Relaxed surfaces of MoN (P63mc)

Miller indices refer to the conventional cell with roughly a = 5.7 Å, c = 5.6 Å. A slab's termination, or an adsorbate's site, needn't be the most stable one. Unless it was free, the lattice is the bulk crystal's, which may come from another functional.

A (10-10) slab with O added as an adsorbate (32 Mo, 32 N and 1 O atoms), relaxed in RPBE with the first 32 atoms held:
65
Lattice="5.6855 5.7756 0 -5.6855 5.7756 0 0 0 23.7512" pbc="T T F"
N 1.456 2.888 6.243
N -4.248 5.776 6.236
N 1.437 5.776 6.236
N 1.456 8.663 6.243
Mo 0.09 1.504 7.035
Mo 0.09 4.272 7.035
Mo -2.906 4.422 7.032
Mo 2.779 4.422 7.032
Mo -2.906 7.13 7.032
Mo 2.779 7.13 7.032
Mo 0.09 7.279 7.035
Mo 0.09 10.048 7.035
N -1.439 2.888 7.509
N -1.363 5.776 7.543
N 4.322 5.776 7.543
N -1.439 8.663 7.509
N -4.253 4.331 8.614
N 1.433 4.331 8.614
N -4.253 7.22 8.614
N 1.433 7.22 8.614
Mo 0.015 2.888 9.253
Mo 0.015 8.663 9.253
Mo -2.882 5.776 9.377
Mo -0.04 5.776 9.377
Mo 2.803 5.776 9.377
Mo 5.646 5.776 9.377
Mo -2.828 2.888 9.5
Mo -2.828 8.663 9.5
N -1.381 1.442 10.209
N -1.381 4.334 10.209
N -1.381 7.217 10.209
N -1.381 10.109 10.209
N -4.228 5.767 11.049
N 1.352 2.89 11.062
N 1.456 5.766 11.068
N 1.354 8.64 11.062
Mo -2.851 4.277 11.872
Mo 2.827 4.295 11.945
Mo -2.832 7.237 11.905
Mo 2.85 7.219 11.935
Mo 0.048 1.378 11.971
Mo 0.017 4.361 11.954
Mo 0.032 7.18 11.958
Mo 0.029 10.153 11.966
N -1.384 2.877 12.659
N -1.46 5.762 12.678
N 4.241 5.761 12.672
N -1.38 8.651 12.665
N 1.421 1.49 13.633
N -4.206 4.307 13.597
N 1.46 4.357 13.789
N 1.394 7.206 13.798
Mo -2.765 2.827 14.217
Mo -0.107 5.731 14.219
Mo -2.766 8.634 14.236
Mo -0.092 2.983 14.264
Mo 2.984 5.838 14.268
Mo -0.077 8.733 14.263
Mo 0.024 11.507 14.322
Mo -2.838 5.87 14.616
N -1.381 1.452 15.029
N 4.261 4.338 15.041
N -1.475 4.338 15.062
N -1.406 7.225 15.068
O -4.187 5.74 15.866

A (10-10) slab with O added as an adsorbate (32 Mo, 32 N and 1 O atoms), relaxed in RPBE with the first 32 atoms held:
65
Lattice="5.6855 5.7756 0 -5.6855 5.7756 0 0 0 23.7512" pbc="T T F"
N -1.455 4.329 6.244
N 4.23 4.329 6.244
N -1.455 7.222 6.244
N 4.23 7.222 6.244
Mo -0.108 2.888 7.032
Mo -2.76 5.776 7.019
Mo -0.084 5.776 7.032
Mo 2.926 5.776 7.019
Mo 5.602 5.776 7.032
Mo -0.108 8.663 7.032
Mo -2.788 2.888 7.054
Mo -2.788 8.663 7.054
N 1.398 1.445 7.496
N 1.398 4.33 7.496
N 1.398 7.221 7.496
N 1.398 10.106 7.496
N -1.37 2.888 8.628
N -1.493 5.776 8.611
N 4.192 5.776 8.611
N -1.37 8.663 8.628
Mo 0.015 1.337 9.312
Mo 0.015 4.439 9.312
Mo 0.015 7.112 9.312
Mo 0.015 10.214 9.312
Mo -2.828 4.225 9.435
Mo 2.858 4.225 9.435
Mo -2.828 7.327 9.435
Mo 2.858 7.327 9.435
N 1.31 2.888 10.207
N -4.224 5.776 10.209
N 1.462 5.776 10.209
N 1.31 8.663 10.207
N -1.408 1.441 11.047
N -1.397 4.344 11.06
N -1.416 7.214 11.066
N -1.397 10.105 11.06
Mo -2.829 2.891 11.876
Mo -2.847 5.789 11.936
Mo 2.837 5.795 11.927
Mo -2.825 8.665 11.929
Mo -0.023 2.864 11.97
Mo -0.031 5.778 11.951
Mo 5.648 5.793 11.953
Mo -0.02 8.654 11.956
N 1.408 4.334 12.67
N -4.259 7.223 12.665
N 1.427 7.226 12.673
N 1.412 10.103 12.667
N -1.495 2.916 13.589
N 4.294 5.727 13.619
N -1.379 5.794 13.767
N -1.484 8.641 13.771
Mo 0.056 4.243 14.242
Mo -2.936 4.442 14.242
Mo -2.976 7.135 14.246
Mo 0.11 7.296 14.223
Mo 0.074 9.986 14.245
Mo 2.754 4.415 14.254
Mo -0.017 1.525 14.359
Mo 2.849 7.093 14.536
N 1.423 2.884 15.042
N -4.314 5.769 15.033
N 1.391 5.772 15.066
N 1.471 8.661 15.054
O 4.21 7.253 15.82

A (10-10) slab (32 Mo and 32 N atoms), relaxed in RPBE with the first 32 atoms held:
64
Lattice="5.6855 5.7756 0 -5.6855 5.7756 0 0 0 23.7512" pbc="T T F"
N 1.456 2.888 6.243
N -4.248 5.776 6.236
N 1.437 5.776 6.236
N 1.456 8.663 6.243
Mo 0.09 1.504 7.035
Mo 0.09 4.272 7.035
Mo -2.906 4.422 7.032
Mo 2.779 4.422 7.032
Mo -2.906 7.13 7.032
Mo 2.779 7.13 7.032
Mo 0.09 7.279 7.035
Mo 0.09 10.048 7.035
N -1.439 2.888 7.509
N -1.363 5.776 7.543
N 4.322 5.776 7.543
N -1.439 8.663 7.509
N -4.253 4.331 8.614
N 1.433 4.331 8.614
N -4.253 7.22 8.614
N 1.433 7.22 8.614
Mo 0.015 2.888 9.253
Mo 0.015 8.663 9.253
Mo -2.882 5.776 9.377
Mo -0.04 5.776 9.377
Mo 2.803 5.776 9.377
Mo 5.646 5.776 9.377
Mo -2.828 2.888 9.5
Mo -2.828 8.663 9.5
N -1.381 1.442 10.209
N -1.381 4.334 10.209
N -1.381 7.217 10.209
N -1.381 10.109 10.209
N 1.378 2.883 11.063
N -4.242 5.772 11.065
N 1.443 5.772 11.064
N 1.378 8.659 11.063
Mo -2.851 4.317 11.937
Mo 2.835 4.317 11.936
Mo -2.849 7.226 11.94
Mo 2.837 7.225 11.938
Mo 0.03 1.428 11.954
Mo 0.029 4.34 11.956
Mo 0.029 7.205 11.952
Mo 0.03 10.116 11.956
N -1.395 2.883 12.653
N -1.428 5.771 12.659
N 4.257 5.771 12.659
N -1.395 8.659 12.653
N -4.257 4.331 13.799
N 1.429 4.331 13.797
N -4.245 7.218 13.797
N 1.442 7.219 13.797
Mo -2.749 2.896 14.241
Mo -0.071 2.878 14.245
Mo -0.059 5.783 14.225
Mo 5.625 5.782 14.229
Mo -2.75 8.672 14.241
Mo -0.072 8.654 14.245
Mo -2.735 5.769 14.267
Mo 2.949 5.768 14.265
N -1.416 1.443 15.034
N -1.406 4.329 15.033
N -1.416 7.218 15.033
N -1.407 10.104 15.034
